Relaxed surfaces of GeO2 (C2/m)

Miller indices refer to the conventional cell with roughly a = 13.8 Å, b = 2.9 Å, c = 9.4 Å, beta = 91.7°. A slab's termination, or an adsorbate's site, needn't be the most stable one. Unless it was free, the lattice is the bulk crystal's, which may come from another functional.

A (100) slab (10 Ge and 20 O atoms), relaxed in r2SCAN:
30
Lattice="2.8644 0 0 0 9.3741 0 0 0 26.9453" pbc="T T F"
O 0 3.708 6.886
Ge 1.432 4.253 7.835
O 0 5.39 8.556
O 1.432 7.643 8.985
O 0 0.734 9.174
O 1.432 3.097 9.265
Ge 0 6.725 9.833
Ge 1.432 9.213 10.063
Ge 0 2.327 10.247
O 1.432 5.946 10.801
O 0 8.329 10.944
O 1.432 1.451 11.12
O 0 3.739 11.463
Ge 1.432 4.734 12.216
O 0 5.592 13.091
O 1.432 3.679 13.854
Ge 0 4.537 14.729
O 1.432 5.532 15.482
O 0 7.82 15.825
O 1.432 0.942 16.002
O 0 3.325 16.144
Ge 1.432 6.944 16.698
Ge 0 0.058 16.882
Ge 1.432 2.546 17.112
O 0 6.174 17.681
O 1.432 8.537 17.771
O 0 1.628 17.96
O 1.432 3.881 18.389
Ge 0 5.018 19.111
O 1.432 5.563 20.059
